Relaxed point defects in SbDyTe3 (P2/m)

Each is one defect in a periodic cell, named by the atoms that it adds and removes. Nearby atoms may have rearranged, and its site needn't be the most stable one. Unless it was free, the lattice is the bulk crystal's, which may come from another functional.

One Te vacancy (Dy10Sb10Te29, charge +2), relaxed in r2SCAN+rVV10:
49
Lattice="-7.4952 8.5769 0.0004 4.9637 4.2885 10.525 2.5315 8.5769 -10.5255" pbc="T T T"
Dy 1.053 10.709 -8.813
Sb -2.44 12.766 -8.311
Te 0.081 8.611 -6.887
Te 0.114 12.814 -6.874
Te -3.706 14.958 -6.87
Te -1.195 6.424 -3.708
Te 2.457 8.574 -3.673
Te -1.216 10.716 -3.68
Te 2.466 12.847 -3.688
Te -1.242 15.018 -3.709
Te -1.282 19.301 -3.748
Te -5.024 12.858 -3.65
Sb -2.548 12.814 -2.152
Sb 4.893 12.849 -2.152
Sb -2.549 17.166 -2.226
Sb -2.53 8.61 -2.14
Dy 1.255 6.409 -1.886
Dy -6.175 10.716 -1.861
Dy 1.294 10.712 -1.86
Dy 1.232 15.005 -1.925
Te 0.005 0.009 0.014
Te 0.015 4.262 0.021
Te -0.005 8.565 0.002
Te -3.721 10.715 -0.037
Te 3.743 10.717 0.009
Te -0.015 12.872 0.014
Te 3.679 15.022 -0.031
Te 0.002 17.156 0.001
Te -3.774 6.448 0.099
Te 3.717 6.421 0.104
Dy -1.221 6.402 1.909
Dy -1.302 10.715 1.858
Dy 6.207 10.73 1.878
Dy -1.262 15.036 1.918
Sb -4.774 8.317 2.041
Sb 2.71 4.572 2.078
Sb 2.536 8.72 2.193
Sb 2.519 12.878 2.151
Te 1.291 6.496 3.684
Te -2.416 8.516 3.662
Te 5.021 8.619 3.672
Te 1.179 10.773 3.713
Te -2.427 12.896 3.689
Te 1.204 14.982 3.741
Te 3.758 6.411 6.829
Te -0.068 8.585 6.862
Te -0.063 12.858 6.891
Sb 2.46 8.545 8.256
Dy -1.3 10.728 8.639

One Te vacancy (Dy10Sb10Te29, charge -2), loosely relaxed in r2SCAN+rVV10:
49
Lattice="-7.4952 8.5769 0.0004 4.9637 4.2885 10.525 2.5315 8.5769 -10.5255" pbc="T T T"
Dy 1.512 10.675 -8.593
Sb -2.318 12.892 -8.431
Te 0.091 8.593 -6.887
Te 0.154 12.821 -6.893
Te -3.77 15.029 -6.916
Te -1.206 6.438 -3.66
Te 2.515 8.591 -3.678
Te -1.184 10.731 -3.656
Te -4.982 12.893 -3.672
Te 2.485 12.859 -3.684
Te -1.085 14.977 -3.652
Sb 4.997 12.797 -2.205
Sb -2.524 8.573 -2.137
Sb -2.537 12.835 -2.078
Sb -2.522 17.026 -2.136
Dy 1.318 6.462 -1.898
Dy 1.32 10.724 -1.874
Dy -6.165 10.761 -1.92
Dy 1.38 14.992 -1.818
Te -3.74 6.429 -0.056
Te -3.746 15.004 -0.054
Te 0.042 4.318 0.01
Te 0.007 8.582 -0.006
Te -3.77 10.736 -0.044
Te 3.767 10.715 -0.027
Te 0.006 12.851 0.01
Te 3.893 14.979 0.043
Te 0.038 17.141 0.013
Dy -1.348 6.501 1.911
Dy -1.359 10.68 1.912
Dy 6.209 10.74 1.864
Dy -1.34 14.982 1.885
Sb 2.498 8.58 2.137
Sb -5.624 8.854 2.187
Sb 2.562 12.884 2.153
Sb 2.409 4.181 2.303
Te -2.666 8.602 3.524
Te 5 8.585 3.616
Te 1.216 15.039 3.628
Te 1.191 6.424 3.67
Te 1.211 10.721 3.662
Te -2.492 12.843 3.658
Te -3.7 10.695 6.802
Te 3.773 6.434 6.867
Te -0.011 8.538 6.89
Te -0.019 12.866 6.868
Sb 2.432 8.602 8.476
Dy -1.214 10.686 8.601
Te 4.869 4.269 10.385

One Te vacancy (Dy10Sb10Te29, charge -1, atomic moments summing to 0.5 μB), loosely relaxed in r2SCAN+rVV10:
49
Lattice="-7.4952 8.5769 0.0004 4.9637 4.2885 10.525 2.5315 8.5769 -10.5255" pbc="T T T"
Dy 1.389 10.691 -8.661
Sb -2.37 12.897 -8.428
Te 0.104 8.59 -6.896
Te 0.123 12.829 -6.898
Te -3.759 15.051 -6.907
Te -1.195 6.435 -3.66
Te 2.513 8.582 -3.675
Te -1.19 10.717 -3.667
Te -4.993 12.878 -3.667
Te 2.489 12.851 -3.676
Te -1.142 14.978 -3.652
Te -1.196 19.272 -3.724
Sb 4.995 12.845 -2.201
Sb -2.529 8.57 -2.132
Sb -2.537 12.83 -2.113
Sb -2.532 17.072 -2.129
Dy 1.323 6.447 -1.889
Dy -6.187 10.733 -1.912
Dy 1.317 10.713 -1.874
Dy 1.353 14.984 -1.847
Te -3.753 6.43 -0.052
Te 0.018 4.304 0.002
Te 0.007 8.579 0.002
Te -3.778 10.727 -0.016
Te 3.761 10.717 -0.016
Te 0.006 12.852 0.017
Te -3.754 14.995 -0.02
Te 3.855 14.98 0.038
Te 0.03 17.128 0.007
Dy -1.338 6.472 1.896
Dy -1.345 10.694 1.9
Dy 6.206 10.705 1.863
Dy -1.326 14.993 1.894
Sb 2.52 8.604 2.131
Sb 2.556 12.892 2.146
Sb -5.334 8.803 2.191
Sb 2.485 4.229 2.254
Te -2.66 8.6 3.57
Te 5 8.581 3.645
Te 1.218 15.036 3.641
Te 1.203 6.443 3.651
Te 1.208 10.728 3.664
Te -2.482 12.854 3.67
Te 3.772 6.429 6.859
Te -0.027 8.539 6.874
Te -0.024 12.856 6.868
Sb 2.412 8.631 8.457
Dy -1.233 10.68 8.597
Te 4.924 4.262 10.448

One Dy vacancy (Dy9Sb10Te30, charge -3), relaxed in r2SCAN+rVV10:
49
Lattice="-7.4952 8.5769 0.0004 4.9637 4.2885 10.525 2.5315 8.5769 -10.5255" pbc="T T T"
Te -4.948 17.158 -10.491
Dy 1.244 10.724 -8.64
Sb -2.468 12.875 -8.393
Te 0.052 8.577 -6.898
Te 0.045 12.86 -6.893
Te -3.745 15.007 -6.839
Te -1.183 6.455 -3.672
Te 2.477 8.6 -3.658
Te -1.167 10.701 -3.675
Te 2.468 12.827 -3.652
Te -1.17 14.977 -3.653
Te -5.021 12.85 -3.61
Te -1.216 19.274 -3.636
Sb -2.456 8.646 -2.165
Sb -2.445 12.758 -2.196
Sb 4.82 12.82 -2.171
Sb -2.661 17.124 -2.17
Dy 1.339 6.53 -1.893
Dy -6.205 10.724 -1.854
Dy 1.325 14.896 -1.873
Te 0.005 4.293 0.003
Te -3.764 6.429 0.033
Te 3.733 6.425 0.023
Te -0.008 8.56 0.009
Te -3.752 10.716 0.008
Te 3.756 10.723 0.036
Te 0.004 12.875 0.029
Te 3.768 15.019 0.001
Te 0.015 17.141 0.013
Dy -1.253 10.721 1.815
Dy -1.279 6.463 1.866
Dy 6.166 10.705 1.863
Dy -1.274 14.985 1.864
Sb 2.534 8.615 2.004
Sb 2.524 12.833 2.039
Sb 2.522 4.321 2.149
Sb -4.962 8.579 2.14
Te -2.472 8.595 3.647
Te 4.99 8.572 3.615
Te 1.21 10.727 3.633
Te -2.491 12.844 3.64
Te 1.203 2.147 3.681
Te 1.206 6.442 3.663
Te 1.188 15.008 3.657
Te 3.766 6.454 6.887
Te -0.052 8.579 6.912
Te -0.073 12.861 6.913
Sb 2.443 8.583 8.391
Dy -1.245 10.71 8.688

One Sb vacancy (Dy10Sb9Te30, charge -3), relaxed in r2SCAN+rVV10:
49
Lattice="-7.4952 8.5769 0.0004 4.9637 4.2885 10.525 2.5315 8.5769 -10.5255" pbc="T T T"
Dy 1.311 10.748 -8.631
Sb -2.512 12.981 -8.329
Te 0.065 8.579 -6.894
Te 0 12.867 -6.905
Te -3.764 15.022 -6.92
Te -1.181 15.005 -3.674
Te -1.193 6.418 -3.641
Te 2.49 8.577 -3.65
Te -1.195 10.718 -3.645
Te -5.013 12.848 -3.616
Te 2.475 12.869 -3.637
Sb -2.486 17.129 -2.167
Sb -2.547 8.564 -2.088
Sb -2.554 12.805 -2.077
Sb 5.019 12.873 -2.107
Dy 1.307 6.431 -1.875
Dy 1.324 10.735 -1.875
Dy 1.315 15 -1.887
Dy -6.196 10.707 -1.831
Te 3.777 15 -0.053
Te -0.003 4.319 0.007
Te -3.756 6.447 -0.038
Te -0.002 8.582 -0.022
Te -3.737 10.685 -0.046
Te 3.774 10.716 -0.014
Te 0.004 12.854 0.008
Te -3.737 15.011 -0.028
Te -0.023 17.14 -0.024
Dy -1.367 6.525 1.94
Dy -1.362 10.65 1.925
Dy 6.286 10.726 1.898
Dy -1.315 14.982 1.864
Sb 2.52 8.558 2.122
Sb 2.565 12.876 2.109
Sb 2.435 4.198 2.229
Te 1.166 2.158 3.634
Te -2.394 8.597 3.643
Te 4.991 8.576 3.609
Te 1.231 10.745 3.625
Te -2.502 12.864 3.644
Te 1.196 14.976 3.641
Te 1.207 6.433 3.661
Te -3.706 10.708 6.83
Te 3.79 6.431 6.888
Te -0.024 8.59 6.894
Te -0.04 12.874 6.89
Sb 2.39 8.61 8.488
Dy -1.229 10.733 8.661
Te 4.94 4.282 10.486

One interstitial Te atom (Dy10Sb10Te31, charge -2), loosely relaxed in r2SCAN+rVV10:
51
Lattice="-7.4952 8.5769 0.0004 4.9637 4.2885 10.525 2.5315 8.5769 -10.5255" pbc="T T T"
Dy 1.296 10.75 -8.708
Sb -2.477 12.897 -8.385
Te 0.064 8.584 -6.969
Te 0.011 12.903 -6.944
Te -3.915 14.788 -6.826
Sb -1.953 17.241 -6.14
Te -1.169 6.399 -3.765
Te -1.172 10.706 -3.782
Te 2.527 8.586 -3.661
Te -5.138 12.839 -3.735
Te -1.083 15.115 -3.748
Te 2.456 12.898 -3.648
Sb -2.512 8.522 -2.288
Sb -2.632 12.816 -2.306
Sb 5.005 12.922 -2.159
Sb -2.467 17.123 -2.132
Dy -6.237 10.694 -1.951
Dy 1.278 6.424 -1.929
Dy 1.286 10.756 -1.922
Dy 1.333 15.003 -1.877
Te -3.688 10.94 -0.387
Te -3.599 6.156 -0.35
Te -0.025 8.584 -0.087
Te 3.769 10.708 -0.069
Te -0.054 12.84 -0.072
Te -3.74 14.998 -0.116
Te 3.831 15.011 -0.096
Te -0.003 17.15 -0.054
Te 0.063 4.338 0.027
Te -3.982 8.56 1.7
Dy -1.551 10.571 1.815
Dy 6.243 10.737 1.812
Dy -1.319 14.962 1.786
Dy -1.522 6.65 1.883
Sb 2.504 8.592 2.024
Sb 2.571 12.851 2.007
Sb 2.474 4.322 2.105
Te 1.148 6.458 3.543
Te 4.965 8.563 3.528
Te 1.193 10.762 3.476
Te -2.483 12.841 3.565
Te 1.202 14.967 3.556
Te 1.065 2.395 3.71
Te -1.582 8.68 4.17
Te 3.828 6.265 6.711
Te -0.045 12.848 6.787
Te -3.677 10.718 6.859
Te 0.16 8.513 6.954
Sb 2.582 8.485 8.404
Dy -1.155 10.694 8.6
Te -2.522 12.847 10.429

One interstitial Te atom (Dy10Sb10Te31, charge -1, atomic moments summing to 0.6 μB), loosely relaxed in r2SCAN+rVV10:
51
Lattice="-7.4952 8.5769 0.0004 4.9637 4.2885 10.525 2.5315 8.5769 -10.5255" pbc="T T T"
Dy 1.268 10.74 -8.734
Sb -2.436 12.913 -8.399
Te 0.056 8.597 -6.974
Te 0.027 12.891 -6.932
Te -3.937 14.771 -6.787
Sb -2.24 17.173 -6
Te -1.147 6.414 -3.812
Te -1.158 10.718 -3.793
Te -5.134 12.82 -3.723
Te 2.48 12.91 -3.654
Te -1.124 15.096 -3.73
Te -1.189 19.298 -3.667
Te 2.548 8.586 -3.649
Sb -2.513 8.524 -2.307
Sb -2.634 12.777 -2.285
Sb 4.988 12.941 -2.156
Sb -2.464 17.133 -2.068
Dy 1.279 6.407 -1.935
Dy -6.226 10.678 -1.938
Dy 1.286 10.768 -1.927
Dy 1.322 15.023 -1.909
Te -3.613 6.205 -0.377
Te -3.667 10.877 -0.366
Te -0.02 8.58 -0.091
Te 3.765 10.716 -0.061
Te -0.045 12.854 -0.082
Te -3.749 14.979 -0.099
Te 3.805 15.059 -0.115
Te 0.025 17.164 -0.055
Te 0.023 4.322 -0.016
Dy -1.463 10.59 1.838
Dy 6.229 10.754 1.803
Dy -1.311 14.974 1.781
Dy -1.445 6.582 1.874
Te -3.837 8.543 1.87
Sb 2.519 8.595 2.021
Sb 2.569 12.883 1.992
Sb 2.514 4.291 2.079
Te 1.205 6.417 3.535
Te 4.982 8.563 3.52
Te 1.232 10.783 3.491
Te 1.216 15.004 3.548
Te -2.485 12.839 3.566
Te 1.043 2.377 3.692
Te -1.674 8.633 4.185
Te 3.827 6.277 6.71
Te 0.088 8.553 6.845
Te -0.043 12.863 6.759
Sb 2.581 8.53 8.305
Dy -1.171 10.728 8.574
Te -2.468 12.844 10.475

One interstitial Dy atom (Dy11Sb10Te30, charge +3), loosely relaxed in r2SCAN+rVV10:
51
Lattice="-7.4952 8.5769 0.0004 4.9637 4.2885 10.525 2.5315 8.5769 -10.5255" pbc="T T T"
Te 2.496 8.625 -10.455
Dy 1.192 10.749 -8.578
Sb -2.444 12.945 -8.304
Te 0.021 8.587 -6.851
Te 3.713 10.721 -6.781
Te 0.044 12.919 -6.824
Te -3.792 15.05 -6.823
Te -1.178 6.43 -3.759
Te 2.516 8.56 -3.688
Te -1.164 10.679 -3.716
Te -5.003 12.806 -3.715
Te 2.497 12.916 -3.661
Te -1.219 14.987 -3.695
Te -1.187 19.313 -3.493
Sb -2.515 12.783 -2.236
Sb -2.373 8.537 -2.107
Sb -2.58 17.009 -2.075
Dy 1.343 6.4 -1.961
Sb 4.87 12.996 -2.045
Dy 1.36 10.716 -1.918
Dy -6.246 10.759 -1.887
Dy 1.234 14.972 -1.856
Te 0.044 8.527 -0.083
Te -3.804 10.69 -0.07
Te 0.001 4.288 -0.006
Te 3.75 10.718 -0.005
Te 0.025 12.864 -0.037
Te -3.738 14.953 -0.011
Te 3.742 15.063 -0.006
Te -0.021 17.151 0.025
Te -3.686 6.46 0.059
Dy -1.309 10.698 1.601
Dy -1.231 15.045 1.842
Dy -1.243 6.392 1.875
Dy 6.142 10.723 1.903
Sb 2.632 8.438 2.034
Sb 2.399 4.22 2.142
Sb -5.118 8.615 2.096
Sb 2.586 13.008 2.06
Te -2.5 8.563 3.527
Te 1.193 10.702 3.476
Te -2.49 12.882 3.506
Te 5.005 8.528 3.649
Te 1.244 6.4 3.671
Te 1.223 15.031 3.678
Dy -1.263 10.719 5.253
Te 3.722 6.461 6.844
Te -0.039 8.559 7.006
Te -0.028 12.873 6.984
Sb 2.566 8.645 8.371
Dy -1.219 10.74 8.914

One interstitial Dy atom (Dy11Sb10Te30, charge +2, atomic moments summing to 0.5 μB), loosely relaxed in r2SCAN+rVV10:
51
Lattice="-7.4952 8.5769 0.0004 4.9637 4.2885 10.525 2.5315 8.5769 -10.5255" pbc="T T T"
Te 2.492 8.625 -10.463
Dy 1.209 10.755 -8.586
Sb -2.428 12.941 -8.306
Te 0.022 8.594 -6.862
Te 3.687 10.71 -6.757
Te 0.057 12.913 -6.826
Te -3.786 15.057 -6.827
Te -1.149 6.437 -3.782
Te 2.51 8.553 -3.674
Te -1.173 10.667 -3.71
Te -5.013 12.809 -3.713
Te 2.471 12.913 -3.669
Te -1.216 14.992 -3.686
Te -1.192 19.31 -3.495
Sb -2.528 12.788 -2.235
Sb -2.383 8.518 -2.114
Sb 4.87 12.966 -2.093
Sb -2.585 17.002 -2.064
Dy 1.327 6.392 -1.953
Dy 1.348 10.712 -1.914
Dy -6.259 10.764 -1.879
Dy 1.245 14.99 -1.854
Te 0.047 8.528 -0.076
Te -3.807 10.7 -0.072
Te 0 4.287 -0.007
Te 3.75 10.719 -0.005
Te 0.025 12.866 -0.047
Te -3.746 14.936 -0.014
Te 3.753 15.082 -0.001
Te -0.021 17.15 0.034
Te -3.681 6.448 0.058
Dy -1.305 10.704 1.608
Dy -1.239 15.026 1.841
Dy -1.232 6.387 1.868
Dy 6.154 10.731 1.898
Sb 2.588 13.017 2.049
Sb 2.63 8.469 2.08
Sb -5.109 8.629 2.101
Sb 2.315 4.259 2.198
Te -2.493 8.559 3.517
Te 1.198 10.706 3.479
Te -2.438 12.853 3.493
Te 1.212 6.454 3.715
Te 5.031 8.532 3.652
Te 1.222 15.029 3.673
Dy -1.263 10.72 5.254
Te 3.754 6.407 6.8
Te -0.089 8.588 7.019
Te -0.038 12.88 6.996
Sb 2.651 8.603 8.313
Dy -1.222 10.736 8.906

One interstitial Sb atom (Dy10Sb11Te30, charge +5), loosely relaxed in r2SCAN+rVV10:
51
Lattice="-7.4952 8.5769 0.0004 4.9637 4.2885 10.525 2.5315 8.5769 -10.5255" pbc="T T T"
Dy 1.254 10.726 -8.725
Sb -2.17 12.563 -8.48
Te -0.1 8.585 -6.954
Te -3.734 14.883 -7.01
Te 0.133 12.788 -6.841
Sb 2.514 8.551 -5.931
Te -1.207 6.45 -3.716
Te -1.235 10.707 -3.682
Te 2.452 12.823 -3.692
Te -5.047 12.889 -3.687
Te -1.203 15.034 -3.733
Te 2.609 8.551 -3.163
Sb -2.584 12.846 -2.255
Sb 4.941 12.801 -2.233
Sb -2.551 8.558 -2.128
Dy 1.32 15.039 -1.97
Sb -2.127 17.176 -2.034
Dy -6.218 10.692 -1.892
Dy 1.146 6.299 -1.781
Dy 1.18 10.844 -1.779
Te -0.017 4.247 0.019
Te -3.707 6.371 0.019
Te -0.028 8.594 0.023
Te 3.691 10.717 -0.015
Te -3.756 10.767 -0.012
Te 3.717 14.96 0.032
Te 0.092 17.142 0.013
Te 3.703 6.5 0.102
Te -0.074 12.951 0.076
Sb -4.753 8.543 1.831
Dy 6.127 10.695 1.787
Dy -1.264 6.427 1.901
Dy -1.381 10.69 1.915
Dy -1.331 15.101 2
Sb 2.744 4.62 2.112
Sb 2.104 12.781 2.072
Sb 2.484 8.69 2.166
Te 1.28 2.209 3.529
Te 1.261 6.508 3.68
Te -2.525 8.534 3.655
Te 4.948 8.67 3.691
Te 1.076 10.721 3.745
Te -2.42 12.921 3.737
Te 1.225 15 3.686
Te 3.731 6.374 6.8
Te -0.046 8.594 6.811
Te -3.703 10.724 6.791
Te -0.034 12.892 6.846
Sb 2.465 8.546 8.26
Dy -1.164 10.758 8.624
Te -2.527 12.837 10.499

One interstitial Sb atom (Dy10Sb11Te30, charge +3), relaxed in r2SCAN+rVV10:
51
Lattice="-7.4952 8.5769 0.0004 4.9637 4.2885 10.525 2.5315 8.5769 -10.5255" pbc="T T T"
Te 2.487 8.62 -10.473
Dy 1.166 10.737 -8.587
Sb -2.449 12.959 -8.33
Te 0.018 8.582 -6.845
Te 3.694 10.731 -6.803
Te 0.037 12.921 -6.841
Te -3.808 15.05 -6.84
Te -1.154 6.419 -3.735
Te 2.517 8.569 -3.696
Te -1.156 10.676 -3.698
Te -4.996 12.807 -3.698
Te 2.487 12.926 -3.672
Te -1.21 14.968 -3.718
Te -1.192 19.317 -3.489
Sb -2.509 12.771 -2.214
Sb -2.36 8.532 -2.091
Sb 4.879 13.023 -2.091
Sb -2.565 16.983 -2.1
Dy 1.37 6.415 -1.952
Dy -6.247 10.734 -1.906
Dy 1.374 10.726 -1.905
Dy 1.226 14.995 -1.879
Te 0.052 8.532 -0.065
Te -3.802 10.694 -0.074
Te 0.004 4.287 -0.005
Te 3.749 10.72 -0.006
Te 0.019 12.866 -0.033
Te -3.717 14.983 -0.018
Te 3.72 15.032 0.004
Te -0.018 17.147 0.021
Te -3.689 6.455 0.063
Dy -1.326 10.69 1.653
Dy -1.243 6.418 1.892
Dy 6.126 10.714 1.889
Dy -1.226 15.02 1.868
Sb 2.344 4.226 2.102
Sb 2.622 8.404 2.076
Sb -5.136 8.616 2.08
Sb 2.571 13.047 2.086
Te 1.194 10.699 3.471
Te -2.579 12.819 3.523
Te -2.561 8.565 3.559
Te 1.213 6.384 3.701
Te 5.014 8.518 3.659
Te 1.216 15.055 3.704
Sb -1.255 10.713 5.252
Te 3.755 6.473 6.813
Te 0.056 8.616 6.996
Te 0.034 12.873 6.953
Sb 2.631 8.634 8.411
Dy -1.203 10.748 8.857

One interstitial Sb atom (Dy10Sb11Te30, charge +4, atomic moments summing to 0.6 μB), loosely relaxed in r2SCAN+rVV10:
51
Lattice="-7.4952 8.5769 0.0004 4.9637 4.2885 10.525 2.5315 8.5769 -10.5255" pbc="T T T"
Dy 1.246 10.715 -8.707
Sb -2.184 12.58 -8.503
Te -0.153 8.579 -6.986
Te -3.707 14.855 -7.038
Te 0.123 12.797 -6.848
Sb 2.494 8.528 -5.913
Te -1.2 6.443 -3.703
Te -1.23 10.722 -3.688
Te 2.461 12.825 -3.686
Te -5.052 12.898 -3.676
Te -1.203 15.022 -3.721
Te 2.605 8.577 -3.115
Sb -2.575 12.846 -2.23
Sb 4.957 12.807 -2.227
Sb -2.541 8.564 -2.135
Dy 1.321 15.032 -1.96
Sb -2.138 17.165 -2.012
Dy -6.214 10.697 -1.894
Dy 1.162 6.308 -1.766
Dy 1.177 10.856 -1.771
Te -0.018 4.244 0.029
Te -3.706 6.384 0.003
Te -0.037 8.595 0.023
Te 3.692 10.732 -0.017
Te -3.753 10.757 -0.015
Te -0.11 12.953 0.043
Te 3.732 14.933 0.007
Te 0.111 17.144 0.026
Te 3.723 6.511 0.089
Dy 6.127 10.696 1.793
Dy -1.268 6.43 1.899
Sb -4.779 8.543 1.854
Dy -1.368 10.701 1.913
Sb 2.148 12.793 2.044
Dy -1.331 15.091 1.994
Sb 2.719 4.602 2.08
Sb 2.486 8.687 2.172
Te 1.284 2.201 3.53
Te -2.521 8.539 3.648
Te 1.253 6.496 3.68
Te 4.958 8.665 3.689
Te 1.094 10.735 3.74
Te -2.444 12.917 3.723
Te 1.229 15.002 3.67
Te 3.743 6.396 6.805
Te -0.042 8.59 6.819
Te -3.705 10.706 6.799
Te -0.033 12.89 6.849
Sb 2.461 8.55 8.286
Dy -1.174 10.752 8.62
Te -2.529 12.838 10.496

Te in place of one Dy atom (Dy9Sb10Te31, charge +1), relaxed in r2SCAN+rVV10:
50
Lattice="-7.4952 8.5769 0.0004 4.9637 4.2885 10.525 2.5315 8.5769 -10.5255" pbc="T T T"
Dy 1.212 10.711 -8.645
Sb -2.434 12.866 -8.337
Te 0.034 8.579 -6.858
Te 0.037 12.868 -6.869
Te -3.765 15.034 -6.842
Te -1.205 6.392 -3.661
Te 2.478 8.585 -3.685
Te -1.212 10.727 -3.748
Te 2.495 12.906 -3.709
Te -1.214 19.302 -3.66
Te -4.983 12.915 -3.618
Te -1.239 15.054 -3.631
Te 1.277 10.736 -2.263
Sb -2.513 8.483 -2.062
Sb 5.03 12.839 -2.047
Sb -2.526 12.919 -2.028
Sb -2.474 17.195 -2.031
Dy -6.185 10.719 -1.907
Dy 1.248 6.408 -1.808
Dy 1.241 15.018 -1.806
Te -0.014 4.255 0.001
Te -3.748 6.425 -0.033
Te -0.009 8.568 0.004
Te -3.754 10.712 -0.015
Te 3.744 10.723 0.025
Te -0.016 12.88 0.031
Te -3.734 14.998 -0.008
Te 3.735 15.005 0.012
Te -0.032 17.178 0.007
Dy -1.301 6.435 1.86
Dy -1.312 10.717 1.867
Dy 6.171 10.735 1.9
Dy -1.309 15.009 1.913
Sb -4.954 8.593 2.143
Sb 2.519 8.637 2.141
Sb 2.526 12.86 2.123
Sb 2.524 4.293 2.151
Te -2.499 8.566 3.65
Te 1.199 2.139 3.66
Te 1.179 6.421 3.67
Te 4.999 8.594 3.669
Te 1.193 10.718 3.679
Te -2.496 12.855 3.663
Te 1.219 15.019 3.716
Te 3.735 6.386 6.842
Te -0.06 8.512 6.872
Te -0.003 12.859 6.871
Sb 2.429 8.525 8.379
Dy -1.217 10.714 8.611
Te 4.955 4.283 10.497

Te in place of one Dy atom (Dy9Sb10Te31, charge -1), relaxed in r2SCAN+rVV10:
50
Lattice="-7.4952 8.5769 0.0004 4.9637 4.2885 10.525 2.5315 8.5769 -10.5255" pbc="T T T"
Te -4.927 17.159 -10.449
Dy 1.231 10.725 -8.587
Sb -2.436 12.861 -8.361
Te 0.03 8.563 -6.867
Te 0.041 12.884 -6.849
Te -3.75 14.948 -6.838
Te 2.718 8.251 -3.786
Te -1.624 10.71 -3.805
Te 2.764 13.211 -3.777
Te -1.223 6.457 -3.637
Te -5.023 12.873 -3.562
Te -1.178 14.992 -3.591
Te -1.202 19.29 -3.589
Te 1.282 10.724 -3.441
Sb -2.561 8.533 -2.032
Sb -2.532 12.872 -2.031
Sb 5.015 12.853 -1.991
Sb -2.492 17.159 -2.002
Dy 1.24 6.47 -1.806
Dy -6.189 10.728 -1.818
Dy 1.294 14.96 -1.794
Te -0.003 4.283 0.045
Te -3.754 6.419 0.048
Te 3.722 6.436 0.033
Te -0.016 8.58 -0.002
Te 3.757 10.734 -0.005
Te 0.005 12.856 0.009
Te 3.783 15.009 0.025
Te 0.015 17.147 0.039
Te -3.765 10.711 0.065
Dy -1.252 10.716 1.843
Dy -1.279 6.485 1.88
Dy 6.148 10.713 1.875
Dy -1.313 14.962 1.86
Sb 2.548 8.644 2.066
Sb 2.528 12.839 2.07
Sb 2.535 4.316 2.198
Sb -4.945 8.57 2.214
Te 5.003 8.566 3.64
Te 1.166 14.995 3.623
Te 1.21 2.144 3.713
Te 1.229 6.502 3.651
Te -2.461 8.598 3.696
Te 1.219 10.73 3.668
Te -2.474 12.839 3.673
Te 3.793 6.445 6.912
Te -0.048 8.579 6.932
Te -0.099 12.851 6.936
Sb 2.443 8.556 8.416
Dy -1.235 10.705 8.701

Te in place of one Dy atom (Dy9Sb10Te31, charge -3), relaxed in r2SCAN+rVV10:
50
Lattice="-7.4952 8.5769 0.0004 4.9637 4.2885 10.525 2.5315 8.5769 -10.5255" pbc="T T T"
Te 2.564 8.6 -10.44
Dy 1.275 10.762 -8.606
Sb -2.405 12.782 -8.402
Te 0.007 8.575 -6.949
Te -3.725 14.889 -6.929
Te 0.061 12.837 -6.806
Te 3.311 8.068 -4.021
Te -1.655 10.83 -3.713
Te 2.59 12.964 -3.665
Te -1.279 6.506 -3.626
Te -1.065 14.937 -3.572
Te -5.156 12.936 -3.54
Te 1.121 9.624 -3.37
Sb -2.592 8.653 -2.072
Sb -2.639 12.921 -2.062
Sb 4.876 12.875 -2.115
Dy 1.307 6.905 -2.028
Sb -2.286 17.208 -2.021
Dy -6.243 10.802 -1.762
Dy 1.379 14.88 -1.805
Te -0.013 4.379 0.047
Te 3.673 6.541 0.043
Te 3.761 10.685 -0.023
Te -0.079 12.868 0.007
Te 3.819 14.979 0.022
Te -3.742 6.437 0.096
Te -3.794 10.776 0.091
Te 0.125 17.141 0.1
Te -0.085 8.582 0.154
Dy 6.14 10.719 1.849
Dy -1.331 14.998 1.849
Dy -1.276 10.745 1.898
Dy -1.291 6.473 1.966
Sb 2.518 12.814 1.987
Sb 2.51 8.642 2.075
Sb 2.492 4.397 2.167
Sb -4.956 8.597 2.18
Te 4.995 8.6 3.635
Te 1.152 14.962 3.595
Te 1.223 2.181 3.707
Te 1.207 6.5 3.74
Te -2.506 8.615 3.733
Te 1.206 10.778 3.68
Te -2.509 12.904 3.673
Te 3.792 6.506 6.918
Te -3.624 10.779 6.934
Te -0.065 8.602 6.967
Te -0.141 12.906 6.978
Sb 2.452 8.605 8.406
Dy -1.201 10.734 8.766

Te in place of one Dy atom (Dy9Sb10Te31, charge -2, atomic moments summing to 0.6 μB), loosely relaxed in r2SCAN+rVV10:
50
Lattice="-7.4952 8.5769 0.0004 4.9637 4.2885 10.525 2.5315 8.5769 -10.5255" pbc="T T T"
Te 2.56 8.597 -10.45
Dy 1.275 10.768 -8.619
Sb -2.384 12.796 -8.403
Te 0.017 8.593 -6.921
Te -3.729 14.888 -6.939
Te 0.052 12.845 -6.807
Te 3.242 8.063 -4.041
Te -1.672 10.788 -3.774
Te 2.593 12.934 -3.657
Te -1.25 6.519 -3.632
Te -1.103 14.955 -3.579
Te -5.129 12.93 -3.526
Te 1.18 9.795 -3.36
Sb -2.594 8.63 -2.069
Sb -2.605 12.908 -2.058
Sb 4.922 12.864 -2.093
Dy 1.326 6.886 -1.998
Sb -2.322 17.208 -1.979
Dy -6.239 10.795 -1.768
Dy 1.357 14.89 -1.809
Te -0.006 4.387 0.035
Te 3.684 6.515 0.031
Te 3.756 10.699 -0.026
Te -0.056 12.862 0.013
Te 3.823 14.991 -0.002
Te -3.749 6.437 0.086
Te -0.074 8.588 0.148
Te -3.793 10.769 0.089
Te 0.087 17.139 0.071
Dy -1.286 10.744 1.899
Dy 6.14 10.727 1.854
Dy -1.339 14.987 1.855
Dy -1.299 6.48 1.952
Sb 2.497 12.831 2.033
Sb 2.516 8.638 2.094
Sb 2.494 4.384 2.184
Sb -4.954 8.602 2.173
Te 5.003 8.602 3.641
Te 1.157 14.968 3.598
Te 1.216 2.183 3.704
Te 1.204 6.499 3.745
Te -2.511 8.614 3.73
Te 1.209 10.768 3.687
Te -2.509 12.899 3.688
Te 3.78 6.485 6.908
Te -3.649 10.752 6.932
Te -0.055 8.581 6.96
Te -0.139 12.899 6.972
Sb 2.46 8.591 8.421
Dy -1.206 10.725 8.742
